Relaxed surfaces of MgMn2Mo3O12 (P2/c)

Miller indices refer to the conventional cell with roughly a = 4.8 Å, b = 17.2 Å, c = 4.9 Å, beta = 90.5°. A slab's termination, or an adsorbate's site, needn't be the most stable one. Unless it was free, the lattice is the bulk crystal's, which may come from another functional.

A (010) slab (4 Mg, 8 Mn, 12 Mo and 48 O atoms), relaxed in r2SCAN+U with the first 32 atoms held:
72
Lattice="4.9354 0 0 -0.0656 9.5241 0 0 0 30.3695" pbc="T T F"
O 2.959 1.18 11.646
O 4.411 3.582 11.646
O 2.926 5.942 11.646
O 4.378 8.344 11.646
O 0.495 1.178 13.098
O 1.94 3.584 13.098
O 0.462 5.94 13.098
O 1.907 8.346 13.098
Mn 3.702 0 13.441
Mn 3.669 4.762 13.441
Mo 1.217 2.381 14.198
Mo 1.185 7.143 14.198
O 2.741 1.369 14.669
O 4.63 3.393 14.669
O 2.708 6.132 14.669
O 4.597 8.155 14.669
O 0.267 1.357 15.874
O 2.168 3.405 15.874
O 0.234 6.119 15.874
O 2.135 8.167 15.874
Mo 3.685 2.381 16.343
Mo 3.652 7.143 16.343
Mg 1.234 0 17.08
Mg 1.201 4.762 17.08
O 2.943 1.163 17.407
O 4.428 3.599 17.407
O 2.91 5.925 17.407
O 4.395 8.361 17.407
O 0.475 1.163 18.77
O 1.96 3.599 18.77
O 0.442 5.925 18.77
O 1.927 8.361 18.77
O 0.354 1.259 7.271
O 2.081 3.503 7.271
O 0.321 6.021 7.271
O 2.048 8.265 7.271
Mn 3.702 0 7.784
Mn 3.669 4.762 7.784
Mo 1.217 2.381 8.324
Mo 1.185 7.143 8.324
O 2.687 1.336 8.875
O 4.683 3.426 8.875
O 2.654 6.098 8.875
O 4.65 8.188 8.875
O 0.24 1.356 10.046
O 2.195 3.406 10.046
O 0.207 6.118 10.046
O 2.162 8.168 10.046
Mo 3.685 2.381 10.552
Mo 3.652 7.143 10.552
Mn 1.234 0 11.277
Mn 1.201 4.762 11.277
Mg 3.702 0 19.114
Mg 3.669 4.762 19.114
Mo 1.217 2.381 19.829
Mo 1.185 7.143 19.829
O 2.713 1.352 20.32
O 4.657 3.41 20.32
O 2.68 6.114 20.32
O 4.624 8.172 20.32
O 0.232 1.347 21.506
O 2.203 3.416 21.506
O 0.199 6.109 21.506
O 2.17 8.178 21.506
Mo 3.685 2.381 22.044
Mo 3.652 7.143 22.044
Mn 1.234 0 22.592
Mn 1.201 4.762 22.592
O 2.83 1.253 23.098
O 4.54 3.51 23.098
O 2.797 6.015 23.098
O 4.507 8.272 23.098

A (010) slab (4 Mg, 8 Mn, 12 Mo and 48 O atoms), relaxed in r2SCAN+U:
72
Lattice="4.9354 0 0 -0.0656 9.5241 0 0 0 30.4588" pbc="T T F"
O 0.326 1.253 7.268
O 2.109 3.509 7.268
O 0.293 6.015 7.268
O 2.076 8.271 7.268
Mg 3.702 0 7.888
Mg 3.669 4.762 7.888
Mo 1.217 2.381 8.285
Mo 1.185 7.143 8.285
O 2.681 1.331 8.841
O 4.689 3.431 8.841
O 2.648 6.093 8.841
O 4.657 8.193 8.841
O 0.233 1.349 10.01
O 2.202 3.413 10.01
O 0.2 6.111 10.01
O 2.169 8.175 10.01
Mo 3.685 2.381 10.518
Mo 3.652 7.143 10.518
Mn 1.234 0 11.239
Mn 1.201 4.762 11.239
O 2.95 1.188 11.615
O 4.42 3.574 11.615
O 2.917 5.95 11.615
O 4.388 8.336 11.615
O 0.49 1.181 13.049
O 1.945 3.581 13.049
O 0.457 5.943 13.049
O 1.912 8.343 13.049
Mn 3.702 0 13.406
Mn 3.669 4.762 13.406
Mo 1.217 2.381 14.148
Mo 1.185 7.143 14.148
O 2.728 1.36 14.635
O 4.642 3.402 14.635
O 2.696 6.122 14.635
O 4.609 8.164 14.635
O 0.26 1.36 15.823
O 2.174 3.402 15.823
O 0.228 6.122 15.823
O 2.142 8.164 15.823
Mo 3.685 2.381 16.311
Mo 3.653 7.143 16.311
Mn 1.234 0 17.052
Mn 1.201 4.762 17.053
O 2.957 1.181 17.409
O 4.413 3.581 17.409
O 2.925 5.943 17.409
O 4.38 8.343 17.409
O 0.482 1.188 18.844
O 1.953 3.574 18.844
O 0.449 5.95 18.844
O 1.92 8.336 18.844
Mn 3.702 0 19.22
Mn 3.669 4.762 19.22
Mo 1.217 2.381 19.941
Mo 1.185 7.143 19.941
O 2.7 1.349 20.449
O 4.67 3.413 20.449
O 2.668 6.111 20.449
O 4.637 8.175 20.449
O 0.213 1.331 21.618
O 2.222 3.431 21.618
O 0.18 6.093 21.618
O 2.189 8.193 21.618
Mo 3.685 2.381 22.173
Mo 3.652 7.143 22.173
Mg 1.234 0 22.571
Mg 1.201 4.762 22.571
O 2.794 1.253 23.19
O 4.577 3.509 23.191
O 2.761 6.015 23.191
O 4.544 8.271 23.19
